Relaxed structures from a DFT study of F on O's site next to a vacancy of Zn in ZnO (P63mc)

They can include metastable forms, forms that only their symmetry keeps from distorting, and reference structures, such as a clean host or a free molecule. Many lattices were held, and may come from another functional. Learned potentials proposed many of the starting structures, and made any amorphous part.

A supercell with the defect (1 F, 69 O and 69 Zn atoms, charge +1, net moment 2 μB), relaxed in HSE06:
139
Lattice="0 11.2078 -5.2115 8.0885 -8.4059 -5.2115 -8.0885 -8.4059 -5.2115" pbc="T T T"
O -0.005 -3.731 -13.671
O -0.003 -9.344 -13.649
Zn 1.62 -4.67 -13.067
Zn 0.007 -7.469 -13.029
Zn -1.605 -4.661 -13.035
Zn -3.228 -1.874 -13.027
Zn 0.002 -1.881 -13.031
Zn 3.236 -1.873 -13.028
O -0.003 -13.079 -11.051
O -3.24 -7.477 -11.053
O -1.623 -4.672 -11.052
O 1.617 -4.671 -11.072
O -3.241 -1.869 -11.051
O 4.863 0.948 -11.05
O -1.615 -10.281 -11.049
O 1.615 -10.287 -11.047
O -0.005 -7.479 -11.048
O 3.23 -7.48 -11.047
O -0.003 -1.867 -11.048
O 3.239 -1.861 -11.046
O -4.843 0.926 -11.038
O -1.62 0.939 -11.044
O 1.618 0.942 -11.033
Zn 0.06 -14.976 -10.466
Zn -1.621 -12.148 -10.412
Zn 1.615 -12.148 -10.394
Zn 0.003 -9.343 -10.421
Zn -1.613 -6.538 -10.435
Zn 1.613 -6.532 -10.439
Zn -3.231 -3.733 -10.432
Zn 0.005 -3.742 -10.441
Zn 3.228 -3.737 -10.443
Zn -4.855 -0.937 -10.41
Zn -1.619 -0.935 -10.433
Zn 1.616 -0.936 -10.433
Zn 4.855 -0.925 -10.432
Zn -6.464 1.911 -10.446
Zn -3.236 1.871 -10.4
Zn -0.004 1.877 -10.422
Zn 3.242 1.879 -10.429
Zn 6.479 1.878 -10.404
O 1.609 -6.529 -8.454
O 4.84 -6.532 -8.453
O -4.647 -6.424 -8.527
O -6.474 -3.736 -8.455
O -0.006 -3.74 -8.456
O 3.232 -3.736 -8.457
O 4.851 -0.926 -8.45
O 1.62 4.682 -8.452
O -1.618 -12.142 -8.438
O 1.617 -12.135 -8.427
O -3.224 -9.345 -8.449
O 0.004 -9.334 -8.441
O 3.233 -9.333 -8.441
O -1.622 -6.538 -8.449
O -3.242 -3.741 -8.447
O 6.46 -3.725 -8.45
O -4.852 -0.941 -8.438
O -1.624 -0.938 -8.45
O 1.615 -0.937 -8.441
O -6.472 1.854 -8.445
O -3.241 1.87 -8.431
O -0.009 1.876 -8.429
O 3.239 1.877 -8.441
O 6.473 1.872 -8.436
O -4.842 4.679 -8.444
O -1.617 4.679 -8.442
O 4.855 4.674 -8.446
Zn 1.619 0.935 -7.875
Zn -4.764 -10.313 -7.764
Zn -1.592 -10.284 -7.809
Zn 1.618 -10.27 -7.804
Zn 4.833 -10.278 -7.814
Zn -3.16 -7.525 -7.765
Zn 0.009 -7.468 -7.818
Zn 3.213 -7.464 -7.822
Zn -1.615 -4.667 -7.821
Zn 1.615 -4.664 -7.829
Zn 4.843 -4.664 -7.823
Zn -4.865 -4.587 -7.763
Zn -3.235 -1.865 -7.815
Zn -0.009 -1.877 -7.845
Zn 3.242 -1.874 -7.844
Zn 6.46 -1.852 -7.815
Zn -6.472 -1.847 -7.808
Zn -4.864 0.935 -7.816
Zn -1.634 0.926 -7.836
Zn 4.861 0.937 -7.831
Zn -3.241 3.744 -7.82
Zn 0 3.758 -7.838
Zn 3.238 3.751 -7.836
Zn -1.623 6.538 -7.813
Zn 1.618 6.543 -7.819
O -0.005 -1.864 -5.853
O 3.239 -1.862 -5.851
O 1.61 0.94 -5.852
O -6.452 -7.482 -5.805
O -3.222 -7.473 -5.826
O 0.001 -7.465 -5.838
O 3.241 -7.462 -5.842
O 6.475 -7.462 -5.844
O -4.854 -4.665 -5.824
O -1.618 -4.664 -5.843
O 1.618 -4.66 -5.846
O 4.853 -4.664 -5.845
O -3.242 -1.875 -5.838
O -1.629 0.925 -5.841
O -3.232 3.736 -5.839
O 3.23 3.739 -5.847
O 0.002 3.752 -5.843
O -1.613 6.547 -5.839
O 1.617 6.545 -5.843
O -0.002 9.339 -5.829
Zn -0.018 1.88 -5.377
Zn 1.616 -0.927 -5.323
Zn 3.228 1.867 -5.313
Zn -4.886 -6.563 -5.234
Zn -1.613 -6.527 -5.205
Zn 1.621 -6.529 -5.223
Zn 4.857 -6.527 -5.209
Zn -3.233 -3.74 -5.2
Zn -0.001 -3.737 -5.224
Zn 3.237 -3.735 -5.226
Zn -4.861 -0.938 -5.21
Zn -1.629 -0.945 -5.229
Zn 4.863 -0.94 -5.221
Zn -3.253 1.872 -5.223
Zn -1.63 4.683 -5.218
Zn 1.621 4.685 -5.226
Zn 0.003 7.474 -5.199
O 1.625 -1.174 -3.323
F -0.171 1.97 -3.324
O -3.231 -3.729 -3.226
O 0 -3.727 -3.239
O 3.237 -3.732 -3.241
O -1.617 -0.929 -3.245
Zn -0.078 -1.899 -2.555
Zn -1.733 0.877 -2.561
Zn -0.006 3.868 -2.556
